Relaxed structures: amorphous SiO2/HfO2 with an oxide layer of 75% Nd and 25% Ac

Each slab has the added oxide between SiO2 below and HfO2 above. Learned potentials melted, quenched and relaxed it. DFT then relaxed only its middle, for up to 12 steps.

A slab (Ac2Hf24Nd6O108Si24), relaxed in r2SCAN:
164
Lattice="10.5 0 0 0 10.5 0 0 0 30" pbc="T T F"
O 7.549 8.555 5.458
O 9.002 6.321 5.639
O 10.416 8.448 5.595
O 5.518 10.246 5.802
O 6.22 2.295 5.99
Si 8.935 7.883 5.999
O 3.552 1.296 6.1
O 8.865 1.651 6.183
O 2.268 9.375 6.211
O 0.997 1.225 6.328
O 2.024 6.709 6.252
O 8.237 4.099 6.449
O 0.493 4.634 6.398
Si 5.123 1.172 6.48
Si 1.264 8.144 6.499
Si 6.49 9.203 6.537
Si 2.34 0.419 6.734
Si 7.66 2.62 6.702
Si 9.44 5.14 6.668
Si 1.809 5.321 7.118
Si 10.136 1.412 7.153
O 3.163 4.462 7.42
O 5.609 8.139 7.393
O 8.773 8.165 7.608
O 7.305 10.165 7.585
O 9.89 0.076 8.031
O 0.75 8.021 8.048
O 5.156 1.197 8.118
O 9.471 5.821 8.145
O 10.246 2.674 8.181
O 2.434 0.303 8.344
O 7.465 2.416 8.306
Si 8.641 9.618 8.31
O 1.423 5.681 8.671
O 5.323 3.706 8.818
Si 4.047 4.688 8.812
O 4.529 6.225 8.824
Si 0.167 6.698 8.844
Si 5.025 7.752 8.868
Si 6.013 2.256 9.015
O 3.753 8.69 9.285
Si 3.019 10.092 9.671
Si 10.367 2.668 9.829
O 6.182 7.893 9.945
O 8.408 9.286 9.902
O 3.079 4.563 10.105
O 0.645 1.376 10.356
O 3.864 0.734 10.468
O 6.396 2.015 10.543
O 0.573 3.962 10.485
O 0.357 6.596 10.456
O 8.954 2.578 10.553
Si 1.633 5.204 10.639
O 1.802 9.639 10.652
O 7.25 4.585 10.903
Si 7.384 8.427 10.879
Si 7.534 3.008 11.186
Si 1.071 0.314 11.512
O 8.089 7.1 11.515
Si 3.808 1.101 12.094
O 6.718 9.232 12.074
O 1.935 5.624 12.16
Si 7.473 5.657 12.153
O 2.191 1.097 12.439
O 10.442 10.402 12.548
O 4.475 2.425 12.637
O 7.689 2.771 12.741
O 4.415 10.232 12.747
O 8.787 5.173 12.975
O 6.077 5.766 12.954
Nd 10.492 6.717 13.053
Si 5.91 9.892 13.348
Nd 4 7.291 13.379
O 1.883 8.284 13.423
Ac 10.046 2.844 13.504
O 6.77 0.621 13.823
Nd 5.926 3.224 14.145
Hf 0.731 9.547 14.399
O 5.499 8.799 14.48
O 9.792 8.344 14.579
O 0.32 4.793 14.93
O 0.213 0.989 15.08
O 8.647 2.872 15.447
O 3.542 6.924 15.413
Ac 7.869 0.498 15.943
O 5.677 1.803 15.871
O 3.953 3.672 15.961
O 7.892 5.467 16.364
O 1.436 9.423 16.364
O 3.06 1.183 16.454
Hf 9.521 4.396 16.495
Nd 2.382 5.311 16.462
Si 4.314 2.228 16.632
Hf 1.105 0.995 16.891
Nd 4.282 8.704 16.866
O 0.573 2.932 17.364
O 6.281 10.16 17.507
O 9.643 0.106 17.631
O 0.321 5.627 17.627
O 5.556 7.143 17.696
Hf 7.051 6.051 18.026
Nd 0.35 8.25 18.133
O 4.678 2.197 18.217
O 2.578 7.282 18.166
O 8.471 7.571 18.407
O 9.014 4.091 18.682
O 6.195 4.272 18.734
O 2.593 4.437 18.667
O 1.173 0.398 18.89
Hf 0.631 4.076 19.147
O 4.141 10.116 19.105
Hf 5.952 0.497 19.188
O 7.854 1.577 19.34
Hf 9.637 0.659 19.572
Hf 4.16 3.653 19.688
Hf 7.546 3.674 19.978
Hf 2.718 6.857 20.084
Hf 2.676 0.268 20.178
O 7.518 5.902 20.205
O 9.729 9.187 20.168
O 2.833 2.261 20.273
O 10.493 2.361 20.309
O 4.385 5.676 20.316
O 0.906 5.803 20.331
Hf 8.011 7.901 20.275
O 2.04 8.796 20.303
O 6.542 9.28 20.303
O 5.736 2.355 20.451
O 4.029 0.459 21.972
O 9.279 0.457 21.964
O 4.024 3.962 21.974
O 9.276 3.965 21.964
O 4.025 7.459 21.974
O 9.276 7.458 21.964
O 1.306 0.454 22.163
O 6.553 0.456 22.165
O 1.303 3.953 22.166
O 6.55 3.958 22.169
O 1.304 7.453 22.168
O 6.552 7.456 22.169
Hf 0.194 2.203 22.448
Hf 0.193 9.203 22.449
Hf 5.441 2.206 22.458
Hf 0.19 5.704 22.451
Hf 5.438 5.708 22.459
Hf 5.441 9.207 22.457
Hf 8.03 0.455 23.549
Hf 2.776 0.453 23.555
Hf 2.774 3.953 23.558
Hf 8.028 3.957 23.552
Hf 2.775 7.453 23.558
Hf 8.029 7.455 23.553
O 4.071 2.206 23.929
O 9.323 2.209 23.918
O 4.069 5.708 23.932
O 9.322 5.709 23.925
O 4.071 9.206 23.929
O 9.323 9.205 23.92
O 1.629 2.201 23.979
O 6.884 2.206 23.979
O 1.628 5.701 23.981
O 6.881 5.706 23.982
O 1.629 9.205 23.98
O 6.883 9.208 23.98

A slab (Ac2Hf24Nd6O108Si24), relaxed in r2SCAN:
164
Lattice="10.5 0 0 0 10.5 0 0 0 30" pbc="T T F"
O 5.884 4.93 5.488
O 6.747 2.186 5.575
O 7.482 9.965 5.641
O 4.007 6.961 5.773
O 6.456 7.503 5.786
O 4.28 2.982 5.937
O 2.08 8.963 5.981
O 2.395 1.121 6.057
Si 5.82 3.424 6.144
O 1.711 3.65 6.141
O 1.597 6.34 6.11
Si 5.43 6.338 6.216
Si 7.099 0.85 6.441
Si 2.645 7.499 6.462
O 8.898 7.745 6.499
Si 7.484 8.54 6.452
Si 2.865 2.581 6.577
O 9.919 5.189 6.56
Si 1.023 4.974 6.752
Si 1.762 10.338 6.811
O 0.201 0.15 7.141
O 5.765 0.5 7.341
Si 9.241 6.435 7.389
O 8.332 1.097 7.461
O 6.34 3.605 7.685
O 5.428 6.012 7.831
O 7.07 8.876 8.001
O 7.943 5.783 8.081
O 2.886 7.628 8.067
O 3.097 2.569 8.177
Si 9.657 0.679 8.271
O 2.472 10.2 8.255
O 1.308 4.886 8.354
Si 6.574 5.019 8.468
O 10.321 6.966 8.511
Si 6.027 9.979 8.591
Si 3.154 8.936 8.989
O 10.076 2.051 9.066
O 4.735 9.194 9.119
Si 0.495 5.741 9.47
O 9.529 10.287 9.638
Si 3.191 2.678 9.777
O 6.557 0.307 9.866
O 6.525 4.838 10.049
O 4.345 1.692 10.345
Si 0.165 2.82 10.285
O 3.456 4.176 10.334
O 10.314 4.425 10.278
O 1.723 2.398 10.433
O 2.677 8.895 10.516
O 1.162 6.591 10.633
Si 5.796 1.211 10.979
Si 9.76 0.249 11.226
O 6.789 2.491 11.201
O 9.968 1.971 11.515
Si 6.534 4.061 11.468
O 0.765 10.263 11.635
Si 2.102 9.44 11.921
Si 3.581 4.449 11.95
O 5.128 4.158 12.239
O 3.162 5.993 12.174
Si 1.65 6.546 12.174
O 8.655 10.275 12.215
O 5.525 0.401 12.334
O 7.442 4.858 12.543
O 1.782 8.063 12.756
O 3.08 10.276 12.881
O 2.799 3.54 12.998
O 0.649 5.691 13.099
Si 4.537 0.099 13.617
Nd 0.709 2.835 13.573
Si 6.709 5.156 14.042
O 5.244 5.776 14.395
O 10.085 8.084 14.407
Hf 9.693 6.186 14.509
Nd 8.863 10.128 14.497
O 0.342 0.891 14.598
O 4.459 1.395 14.581
O 7.711 6.333 14.583
O 5.039 9.385 14.566
O 6.703 3.763 14.825
O 9.911 4.093 15.018
Nd 4.276 3.638 15.324
O 7.593 1.267 15.524
Ac 1.831 8.024 15.534
O 1.958 2.816 15.676
Nd 5.912 7.393 16.038
O 7.528 9.088 16.149
O 0.159 6.23 16.222
O 2.737 5.376 16.382
Nd 5.685 0.44 16.475
Hf 1.006 1.069 16.508
O 2.519 10.11 16.51
Nd 7.951 3.134 16.649
Hf 0.917 4.343 16.61
O 10.097 10.064 16.827
O 3.81 7.76 17.078
O 5.274 2.604 17.229
O 6.979 5.524 17.201
O 10.389 2.624 17.292
Hf 8.514 9.44 17.858
O 7.577 0.737 18.196
O 1.447 7.999 18.312
O 6.694 8.093 18.322
Hf 2.99 6.263 18.352
O 1.942 0.956 18.508
O 1.436 4.748 18.521
Hf 2.93 9.518 18.466
Hf 7.712 6.256 18.838
O 9.203 7.711 18.844
O 4.752 10.167 18.784
O 4.309 5.043 18.954
O 9.081 4.862 19.102
Ac 4.476 2.839 19.577
O 3.725 7.84 19.631
O 9.629 10.178 19.702
Hf 0.651 1.095 20.027
O 9.594 2.397 20.049
Hf 0.32 8.133 19.967
Hf 5.604 8.397 19.992
Hf 7.957 1.146 20.096
Hf 0.204 4.366 20.058
O 6.749 2.647 20.447
O 1.626 2.852 20.547
O 1.044 6.313 20.511
O 6.649 6.596 20.48
O 1.619 9.737 20.453
O 6.902 9.896 20.583
O 0.2 1.101 22.174
O 5.452 1.099 22.176
O 0.197 4.588 22.184
O 5.447 4.588 22.178
O 0.199 8.087 22.173
O 5.45 8.089 22.171
O 2.725 1.091 22.364
O 7.975 1.095 22.372
O 2.721 4.587 22.378
O 7.972 4.592 22.381
O 2.721 8.085 22.362
O 7.972 8.093 22.369
Hf 1.605 2.838 22.664
Hf 6.857 2.842 22.666
Hf 1.605 6.336 22.663
Hf 6.857 6.341 22.66
Hf 1.609 9.839 22.651
Hf 6.859 9.843 22.659
Hf 4.191 1.088 23.755
Hf 9.444 1.092 23.758
Hf 4.192 4.586 23.761
Hf 9.441 4.591 23.767
Hf 4.19 8.086 23.75
Hf 9.441 8.091 23.756
O 0.233 2.838 24.137
O 5.481 2.84 24.135
O 0.231 6.343 24.134
O 5.481 6.34 24.127
O 0.232 9.843 24.118
O 5.48 9.839 24.122
O 3.041 2.834 24.19
O 8.293 2.841 24.194
O 3.042 6.341 24.186
O 8.291 6.346 24.189
O 3.042 9.836 24.176
O 8.294 9.842 24.187

A slab (Ac2Hf24Nd6O108Si24), relaxed in r2SCAN:
164
Lattice="10.5 0 0 0 10.5 0 0 0 30" pbc="T T F"
O 0.84 8.941 5.455
O 9.098 7.178 5.698
O 3.725 9.862 5.719
O 5.346 7.885 5.774
O 6.382 10.398 5.909
O 1.665 0.791 6.022
O 8.989 4.465 5.96
O 8.192 1.866 6.115
O 2.261 3.598 6.187
O 4.191 5.452 6.151
O 6.791 5.821 6.175
Si 9.937 8.491 6.234
Si 2.143 9.735 6.16
Si 5.168 9.394 6.342
O 8.937 9.77 6.324
Si 8.383 5.905 6.444
Si 7.77 0.373 6.623
Si 5.375 6.476 6.573
Si 1.586 2.216 6.784
Si 9.028 3.075 6.812
O 0.037 2.566 6.99
Si 2.922 4.879 6.978
O 1.899 6.135 7.217
O 2.336 8.826 7.521
O 10.449 7.977 7.689
Si 1.474 7.513 7.997
O 5.347 9.317 7.971
O 8.534 5.994 8.07
O 7.542 0.557 8.219
O 2.355 1.893 8.171
O 5.153 6.781 8.17
O 8.458 3.424 8.31
O 3.437 4.273 8.409
Si 5.214 8.133 9.085
Si 2.932 2.97 9.224
Si 8.52 4.809 9.18
Si 8.451 0.931 9.596
O 10.04 1.357 9.551
O 1.637 7.311 9.604
O 4.273 2.27 9.753
O 6.598 8.173 9.902
O 7.103 4.545 10.123
O 4.012 8.28 10.089
O 1.675 3.002 10.299
O 9.577 5.136 10.329
O 5.882 0.195 10.385
O 7.83 2.106 10.505
O 8.37 10.038 10.468
Si 0.557 1.861 10.748
Si 2.731 7.57 10.756
Si 6.892 9.479 10.814
Si 4.969 1.406 10.887
O 1.376 0.51 11.141
Si 7.132 3.353 11.231
O 3.202 6.278 11.568
O 3.887 0.667 11.837
O 5.752 2.57 11.765
O 2.396 8.758 11.834
O 10.271 2.251 12.109
Si 2.44 10.393 12.138
O 6.574 8.998 12.307
Nd 9.548 6.041 12.503
O 7.759 3.998 12.616
Si 2.722 5.481 13
O 1.108 5.658 12.989
O 8.182 0.859 13.133
O 3.377 4.037 13.134
Si 9.613 1.554 13.477
Nd 4.415 8.54 13.523
O 2.599 10.363 13.709
O 8.951 8.068 13.804
Hf 7.644 9.621 13.991
O 3.345 6.529 14.127
O 0.011 0.48 14.224
Ac 4.648 2.259 14.253
Si 8.019 3.872 14.295
O 9.267 2.843 14.443
O 5.635 10.362 14.445
O 8.609 5.343 14.654
O 6.449 8.059 15.047
O 6.725 3.458 15.137
O 2.653 1.87 15.693
O 3.573 8.988 15.67
Nd 1.506 10.377 15.8
Nd 8.699 7.308 15.988
O 7.956 9.991 16.005
O 1.639 4.394 16.152
O 4.139 3.891 16.32
Nd 2.735 6.734 16.327
Hf 5.489 9.352 16.324
O 0.524 7.669 16.429
Si 2.69 3.227 16.554
O 5.275 0.75 17.045
O 10.349 1.446 17.093
O 4.857 7.576 17.253
Hf 8.822 0.445 17.566
Ac 5.987 3.975 17.746
Nd 0.169 3.924 17.798
O 2.298 2.808 18.126
O 9.551 5.93 18.099
O 9.198 8.964 18.131
O 7.499 1.952 18.309
O 1.661 9.13 18.33
O 1.707 6.022 18.427
O 7.077 6.034 18.445
Hf 0.29 7.598 18.564
O 6.525 9.307 18.618
Hf 5.629 0.764 18.975
O 4.485 5.487 19.132
Hf 5.525 7.271 19.056
O 4.78 2.566 19.422
O 3.894 0.212 19.639
O 9.176 0.497 19.681
O 9.517 3.866 19.833
Hf 2.889 2.222 20.02
Hf 8.385 5.704 19.951
Hf 8.168 9.163 20.029
Hf 2.809 5.92 20.085
O 3.921 7.809 20.108
Hf 2.527 9.349 20.084
Hf 8.308 2.324 20.209
O 9.383 7.513 20.182
O 2.017 4.036 20.539
O 7.071 4.03 20.489
O 1.457 7.55 20.545
O 6.863 0.596 20.626
O 1.627 0.667 20.599
O 6.892 7.536 20.602
O 2.858 2.307 22.226
O 8.106 2.318 22.218
O 2.86 5.812 22.225
O 8.11 5.804 22.218
O 2.856 9.309 22.226
O 8.104 9.305 22.217
O 0.332 2.311 22.412
O 5.58 2.311 22.413
O 0.335 5.812 22.417
O 5.583 5.809 22.411
O 0.33 9.311 22.412
O 5.579 9.311 22.413
Hf 1.449 0.56 22.708
Hf 6.696 0.56 22.701
Hf 1.452 4.06 22.709
Hf 6.703 4.06 22.703
Hf 1.451 7.561 22.71
Hf 6.699 7.56 22.7
Hf 4.117 2.308 23.808
Hf 9.364 2.31 23.802
Hf 4.12 5.808 23.806
Hf 9.364 5.808 23.804
Hf 4.114 9.308 23.809
Hf 9.363 9.308 23.801
O 0.013 0.56 24.23
O 2.823 0.559 24.18
O 5.266 0.56 24.233
O 8.073 0.561 24.166
O 0.017 4.058 24.232
O 2.829 4.061 24.178
O 5.27 4.059 24.231
O 8.076 4.062 24.179
O 0.015 7.561 24.233
O 2.826 7.561 24.182
O 5.268 7.559 24.23
O 8.074 7.557 24.17

A slab (Ac2Hf24Nd6O108Si24), relaxed in r2SCAN:
164
Lattice="10.5 0 0 0 10.5 0 0 0 30" pbc="T T F"
O 9.739 0.756 5.465
O 1.187 9.284 5.595
O 9.006 8.667 5.793
O 8.738 3.546 5.892
O 8.251 6.157 5.876
Si 10.173 9.781 6.051
O 3.973 8.956 6.194
O 6.047 0.08 6.31
O 2.245 6.961 6.252
Si 9.345 2.083 6.376
O 5.645 2.652 6.401
O 3.972 4.904 6.401
O 6.487 8.022 6.463
Si 2.411 8.58 6.466
Si 8.047 7.609 6.59
Si 8.325 4.835 6.813
O 3.032 2.526 6.919
Si 5.438 9.182 6.869
O 0.265 2.458 7.042
Si 4.377 3.445 7.033
Si 6.451 1.424 7.114
O 8.058 1.578 7.236
Si 2.793 5.747 7.18
Si 1.647 2.975 7.674
O 1.712 4.614 7.652
O 6.914 4.845 7.66
O 10.213 9.863 7.672
O 9.506 5.06 7.926
O 2.159 9.079 8.002
O 8.411 7.379 8.199
O 3.34 6.514 8.492
O 5.422 9.258 8.512
O 5.941 1.275 8.646
O 4.755 3.789 8.593
O 0.404 7.352 8.595
Si 0.667 8.96 8.616
Si 9.608 6.411 8.824
Si 6.05 4.673 9.041
O 1.731 2.239 9.103
Si 5.558 10.49 9.526
O 5.464 6.05 9.671
Si 3.968 6.56 9.981
O 7.038 4.189 10.231
O 0.498 9.38 10.154
O 4.137 0.13 10.318
O 9.726 5.984 10.37
Si 1.198 2.434 10.611
O 10.379 3.388 10.552
O 6.701 10.206 10.638
O 3.979 8.008 10.703
O 3.179 5.616 11.042
O 0.745 1.112 11.386
Si 10.025 4.733 11.367
Si 3.814 9.453 11.416
O 2.377 3.143 11.474
O 7.364 6.678 11.518
Si 7.167 5.115 11.617
Si 0.805 10.008 11.62
O 2.337 9.608 12.012
Si 2.432 4.653 12.112
O 0.854 5.124 12.228
O 8.673 4.606 12.259
Si 6.507 10.265 12.255
O 4.986 9.688 12.544
O 5.941 4.698 12.553
O 6.855 1.256 12.814
O 10.281 9.544 12.771
Nd 8.742 7.488 13.103
O 7.575 9.46 13.126
O 3.171 4.508 13.53
Nd 5.205 2.713 13.571
Hf 8.774 0.589 14.076
O 3.503 1.425 14.357
Nd 4.965 6.081 14.402
O 7.069 6.943 14.522
O 0.146 1.009 14.64
O 0.08 7.13 14.609
O 3.157 9.192 14.89
O 10.117 4.354 14.978
O 5.676 4.114 15.205
O 8.134 1.986 15.261
Si 3.643 0.149 15.405
Nd 0.859 9.332 15.382
Ac 1.573 2.849 15.453
O 8.794 9.714 15.482
Si 0.004 5.821 15.581
Nd 7.761 4.155 16.024
O 5.125 0.198 16.1
Nd 6.675 8.643 16.136
O 1.502 5.652 16.273
O 2.316 0.56 16.352
O 9.22 6.091 16.563
O 5.151 6.886 16.562
Ac 8.941 0.961 17.56
O 0.632 2.193 17.792
O 6.883 2.409 17.81
O 0.428 9.905 17.917
O 7.562 7.63 18.001
O 6.944 10.11 18.038
O 3.653 2.091 18.065
O 3.676 4.737 18.093
O 7.133 5.029 18.18
Hf 5.391 0.964 18.309
O 0.048 4.713 18.317
Hf 1.852 5.803 18.288
O 3.771 10.058 18.287
Hf 2.042 0.765 18.429
Hf 5.22 6.099 18.395
Hf 8.996 6.205 18.638
O 0.434 7.237 18.619
O 3.249 7.189 18.778
O 8.913 2.405 19.571
Hf 7.147 3.495 19.626
Hf 0.198 3.304 19.691
Hf 3.692 3.393 19.688
O 5.564 7.606 19.706
Hf 7.256 8.83 19.651
Hf 0.043 8.887 19.697
Hf 3.871 8.794 19.765
O 5.444 2.28 19.907
O 1.947 2.161 19.99
O 8.953 10.134 20.017
O 1.948 4.781 20.112
O 5.366 4.816 20.125
O 8.919 7.624 20.092
O 1.921 9.818 20.116
O 8.816 4.861 20.2
O 5.503 10.126 20.153
O 0.159 3.662 21.811
O 3.684 3.663 21.814
O 7.172 3.66 21.817
O 0.174 8.913 21.809
O 3.694 8.915 21.807
O 7.184 8.912 21.812
O 0.175 0.941 22.003
O 3.68 0.942 22
O 7.178 0.942 22.009
O 0.176 6.188 22.009
O 3.682 6.19 22.01
O 7.178 6.191 22.015
Hf 1.927 5.082 22.294
Hf 5.43 5.077 22.303
Hf 8.924 5.076 22.3
Hf 1.928 10.332 22.287
Hf 5.43 10.327 22.291
Hf 8.926 10.327 22.293
Hf 0.171 2.414 23.394
Hf 3.676 2.413 23.395
Hf 7.174 2.414 23.402
Hf 0.18 7.666 23.395
Hf 3.685 7.668 23.395
Hf 7.182 7.668 23.402
O 1.925 1.273 23.812
O 5.422 1.267 23.818
O 8.927 1.268 23.82
O 1.919 3.712 23.761
O 5.424 3.71 23.78
O 8.918 3.711 23.778
O 1.931 6.526 23.818
O 5.429 6.522 23.826
O 8.933 6.52 23.824
O 1.935 8.966 23.759
O 5.435 8.964 23.77
O 8.931 8.963 23.772

A slab (Ac2Hf24Nd6O108Si24), relaxed in r2SCAN:
164
Lattice="10.5 0 0 0 10.5 0 0 0 29" pbc="T T F"
O 0.157 7.94 5.034
O 8.508 2.124 5.067
O 2.84 7.321 5.117
O 8 7.351 5.077
O 0.565 1.267 5.221
O 2.162 9.77 5.231
O 5.884 2.443 5.306
O 5.411 6.386 5.282
O 3.276 1.653 5.437
O 7.429 4.682 5.435
O 9.048 9.944 5.432
Si 1.643 8.293 5.614
Si 9.534 1 5.7
Si 7.337 3.072 5.74
Si 9.2 8.319 5.684
Si 1.981 0.748 5.846
Si 6.974 6.236 5.753
Si 3.934 6.487 5.976
O 3.195 5.057 6.201
Si 4.66 1.943 6.256
O 4.979 0.571 7.072
O 1.437 8.235 7.211
O 9.583 1.3 7.303
O 7.467 2.858 7.348
O 4.41 3.12 7.345
O 9.196 7.953 7.286
O 7.012 6.582 7.354
O 4.149 7.168 7.418
O 1.915 0.639 7.492
Si 3.121 4.091 7.489
O 1.792 3.168 7.621
O 7.395 0.229 7.918
Si 8.22 1.629 8.106
Si 5.835 0.018 8.325
Si 8.152 7.243 8.315
O 5.428 8.99 8.513
Si 1.863 1.843 8.584
Si 4.366 7.849 8.822
Si 1.452 8.353 8.828
O 3.285 4.884 8.921
O 8.982 6.162 9.203
O 2.985 8.509 9.339
O 7.654 8.322 9.384
O 0.556 9.577 9.37
O 0.58 1.651 9.586
O 3.066 1.925 9.633
O 8.298 2.104 9.627
O 0.867 7.057 9.63
O 5.633 0.622 9.817
O 4.899 6.714 9.851
Si 4.211 5.271 10.206
Si 10.006 6.633 10.39
Si 0.516 0.276 10.451
O 5.142 4.047 10.712
Si 7.681 8.024 10.982
Si 8.523 1.636 11.144
O 9.498 0.325 11.151
Si 5.953 0.107 11.319
O 9.385 7.963 11.259
O 10.197 5.372 11.363
O 7.288 6.585 11.407
O 3.33 5.537 11.585
O 6.666 9.169 11.555
O 1.488 0.085 11.704
Nd 3.418 2.414 11.735
O 7.103 1.138 11.831
O 8.8 2.829 12.125
Nd 7.049 4.527 12.075
O 4.641 0.402 12.206
O 0.963 3.58 12.827
Si 0.019 4.983 12.918
Si 3.919 6.166 13.003
Nd 10.485 9.411 13.241
O 5.504 6.024 13.266
O 3.374 7.681 13.262
O 0.766 6.262 13.588
O 9.139 4.752 13.771
O 2.498 1.7 13.9
O 6.1 3.429 13.862
Si 1.012 2.399 14.005
O 10.407 1.179 14.057
Nd 3.731 9.846 14.088
O 3.278 5.311 14.26
O 8.519 9.536 14.302
Ac 7.706 1.721 14.352
O 1.613 8.914 14.814
Hf 2.087 6.936 15.029
O 5.835 10.082 14.993
O 0.65 3.192 15.386
Nd 5.517 5.101 15.395
Hf 7.373 9.246 15.855
Nd 9.483 4.673 16.049
O 3.895 7.126 16.039
O 7.557 7.163 16.053
O 7.32 3.322 16.4
O 0.727 6.259 16.408
O 8.271 0.494 16.644
Ac 0.702 1.187 16.922
O 2.767 0.106 17.675
O 2.434 2.804 17.801
O 9.584 2.889 17.753
O 5.846 5.917 17.825
O 6.135 8.712 17.763
Hf 7.626 1.996 17.946
O 9.36 8.272 17.914
O 5.782 1.141 17.97
Hf 4.167 7.074 18.023
O 2.188 8.016 18.021
Hf 7.469 7.011 18.071
O 8.94 5.612 18.257
Hf 0.465 6.953 18.284
Hf 3.937 1.573 18.44
O 3.2 5.513 18.524
O 0.502 0.042 19.102
O 7.776 0.232 19.372
Hf 2.333 4.023 19.442
O 0.676 5.341 19.411
Hf 2.329 9.486 19.394
Hf 9.551 3.991 19.498
Hf 9.356 9.505 19.537
Hf 5.943 9.763 19.496
O 7.81 2.959 19.75
O 4.088 0.158 19.839
O 4.235 8.184 19.772
O 3.967 2.886 19.936
O 7.564 8.123 19.897
O 0.64 2.853 19.976
O 0.572 8.162 19.984
O 2.383 4.077 21.582
O 5.88 4.083 21.579
O 9.382 4.077 21.577
O 2.384 9.325 21.581
O 5.881 9.332 21.578
O 9.378 9.328 21.578
O 2.381 1.548 21.774
O 5.88 1.555 21.772
O 9.382 1.551 21.774
O 2.381 6.798 21.775
O 5.881 6.805 21.778
O 9.381 6.8 21.768
Hf 0.632 2.665 22.063
Hf 4.13 2.668 22.063
Hf 7.631 2.669 22.061
Hf 0.631 7.914 22.06
Hf 4.129 7.917 22.065
Hf 7.632 7.919 22.061
Hf 2.38 0.078 23.165
Hf 5.88 0.082 23.162
Hf 9.379 0.08 23.163
Hf 2.38 5.328 23.167
Hf 5.88 5.332 23.166
Hf 9.38 5.331 23.161
O 0.631 4.035 23.535
O 4.132 4.036 23.538
O 7.631 4.037 23.534
O 0.629 9.284 23.532
O 4.132 9.286 23.538
O 7.631 9.287 23.536
O 0.63 1.226 23.593
O 4.13 1.228 23.589
O 7.63 1.229 23.587
O 0.628 6.477 23.589
O 4.128 6.478 23.593
O 7.634 6.479 23.588

A slab (Ac2Hf24Nd6O108Si24), relaxed in r2SCAN:
164
Lattice="10.5 0 0 0 10.5 0 0 0 30" pbc="T T F"
O 0.076 7.246 5.386
O 2.615 6.814 5.562
O 7.717 6.801 5.915
O 3.907 4.44 5.967
O 1.752 9.341 6.028
O 5.443 2.107 6.053
O 6.523 4.466 6.104
Si 1.427 7.761 6.138
O 3.986 0.092 6.212
O 5.176 6.732 6.204
Si 9.23 7.217 6.315
Si 3.738 6.014 6.394
O 6.92 10.473 6.398
Si 5.208 3.607 6.53
O 9.103 8.836 6.501
Si 5.449 0.635 6.732
Si 6.545 5.991 6.671
Si 2.524 10.424 6.96
O 1.488 1.186 7.186
Si 8.323 10.082 7.169
O 9.348 0.839 7.371
O 10.342 3.313 7.4
O 9.539 5.99 7.359
O 1.266 7.563 7.754
Si 0.108 1.765 7.88
O 3.376 6.123 7.979
O 5.057 3.62 8.146
Si 10.142 4.735 8.18
O 6.45 5.825 8.322
O 5.37 0.556 8.351
O 2.964 9.984 8.478
O 7.96 9.428 8.595
O 1.083 5.178 8.79
Si 2.001 6.512 8.75
Si 5.653 4.68 9.209
Si 4.172 0.146 9.357
O 0.263 1.754 9.48
O 9.198 4.607 9.497
O 3.602 1.521 9.994
O 6.55 3.788 10.226
O 4.466 5.258 10.161
O 2.238 7.146 10.2
Si 7.861 9.261 10.205
O 6.593 8.364 10.636
O 4.499 9.74 10.594
O 7.632 0.269 10.752
Si 0.346 2.167 11.031
Si 9.576 4.765 11.072
O 9.069 8.543 11.053
O 0.334 3.751 11.31
Si 3.211 1.802 11.53
O 3.13 3.401 11.625
Si 4.031 4.713 11.612
O 9.98 6.224 11.627
Si 5.373 8.832 11.594
O 1.607 1.376 11.725
Si 2.821 7.262 11.701
O 9.62 1.546 11.832
Si 6.824 3.697 11.841
O 4.426 7.549 11.807
O 8.295 4.349 11.936
Si 8.117 0.979 12.122
Si 9.141 7.458 12.321
O 7.044 2.179 12.387
O 5.403 4.334 12.434
O 2.997 5.736 12.362
O 4.114 1.162 12.634
O 2.101 8.309 12.646
O 7.67 6.94 12.882
O 5.654 9.465 13.043
O 8.494 10.461 13.278
Nd 0.585 10.213 13.448
O 9.893 8.09 13.602
O 7.18 4.526 14.267
Si 7.059 6.13 14.275
Hf 4.706 0.567 14.482
O 5.5 6.568 14.455
Nd 3.629 8.03 14.556
Nd 7.492 9.162 14.823
O 2.75 10.189 14.854
O 0.246 1.164 15.016
O 6.572 0.968 15.142
Ac 3.998 4.558 15.135
O 3.87 2.149 15.249
O 7.945 6.825 15.425
O 2.278 6.553 15.467
O 5.241 9.323 15.744
Nd 7.595 2.929 15.833
Ac 10.378 6.574 15.985
Nd 1.905 1.541 16.341
O 9.162 8.954 16.501
O 2.151 3.879 16.564
O 5.653 3.875 16.727
O 9.404 4.221 16.687
Nd 5.539 9.553 17.977
O 7.607 2.836 18.245
O 7.659 0.075 18.328
O 0.581 0.339 18.307
O 3.662 0.4 18.287
O 0.426 5.649 18.343
O 4.059 5.554 18.323
O 3.643 8.219 18.304
O 0.686 8.26 18.31
Hf 9.424 9.53 18.306
Hf 2.226 4.465 18.411
O 7.468 5.383 18.541
Hf 9.252 4.162 18.645
Hf 5.717 4.181 18.653
O 0.765 3.092 18.873
Hf 2.214 9.434 18.919
O 3.593 3.126 19.041
O 9.01 7.946 19.542
O 5.887 7.873 19.555
Hf 7.512 1.474 19.828
Hf 4.011 6.889 19.847
Hf 0.466 6.897 19.917
Hf 0.324 1.528 20.008
Hf 4.124 1.486 19.98
O 5.837 2.667 20.018
Hf 7.447 6.728 19.983
O 9.157 2.687 20.17
O 5.71 0.205 20.331
O 2.2 5.569 20.312
O 9.309 0.164 20.364
O 2.21 0.483 20.43
O 5.653 5.491 20.433
O 9.319 5.523 20.413
O 2.208 8.121 20.402
O 0.487 6.672 22.05
O 7.48 6.666 22.048
O 0.483 1.425 22.069
O 3.974 1.424 22.069
O 7.48 1.42 22.066
O 3.97 6.672 22.051
O 7.482 9.393 22.245
O 0.482 4.143 22.262
O 3.982 4.143 22.262
O 7.481 4.138 22.252
O 0.484 9.396 22.252
O 3.98 9.397 22.252
Hf 2.232 0.016 22.549
Hf 5.732 0.01 22.544
Hf 9.233 0.01 22.545
Hf 2.231 5.26 22.54
Hf 5.732 5.254 22.536
Hf 9.232 5.253 22.535
Hf 0.484 7.92 23.636
Hf 3.98 7.921 23.637
Hf 7.482 7.919 23.631
Hf 0.481 2.673 23.656
Hf 3.981 2.674 23.655
Hf 7.482 2.671 23.652
O 2.231 1.377 24.031
O 5.732 1.375 24.022
O 9.231 1.373 24.024
O 2.23 6.627 24.015
O 5.73 6.626 24.002
O 9.233 6.623 24.003
O 2.232 3.822 24.075
O 5.735 3.819 24.074
O 9.228 3.818 24.073
O 2.232 9.07 24.068
O 5.734 9.066 24.063
O 9.23 9.063 24.061
